Relaxed structures from a DFT study of gaseous As(OH)2; name: dihydroxoarsenic

They can include metastable forms and fragments. An ion may have rearranged or come apart. Learned potentials proposed many of the starting structures.

The neutral form of As(OH)2 (1 As, 2 H and 2 O atoms, doublet), relaxed in ωB97X-D3(BJ):
5
pbc="F F F"
As -0.654 -0.369 -0.825
O -0.481 0.882 0.45
H -1.297 1.007 0.944
O 1.013 -0.95 -0.679
H 1.419 -0.57 0.11

The cation of As(OH)2 (1 As, 2 H and 2 O atoms, charge +1, singlet), relaxed in ωB97X-D3(BJ):
5
pbc="F F F"
As -0.587 -0.263 -0.81
O -0.556 0.68 0.606
H -1.334 1.215 0.836
O 0.952 -0.932 -0.693
H 1.525 -0.701 0.06

The anion of As(OH)2 (1 As, 2 H and 2 O atoms, charge -1, singlet), relaxed in ωB97X-D3(BJ):
5
pbc="F F F"
As -0.581 -0.269 -0.89
O -0.805 1.11 0.359
H -1.248 0.704 1.106
O 0.95 -1.041 -0.134
H 1.683 -0.504 -0.441
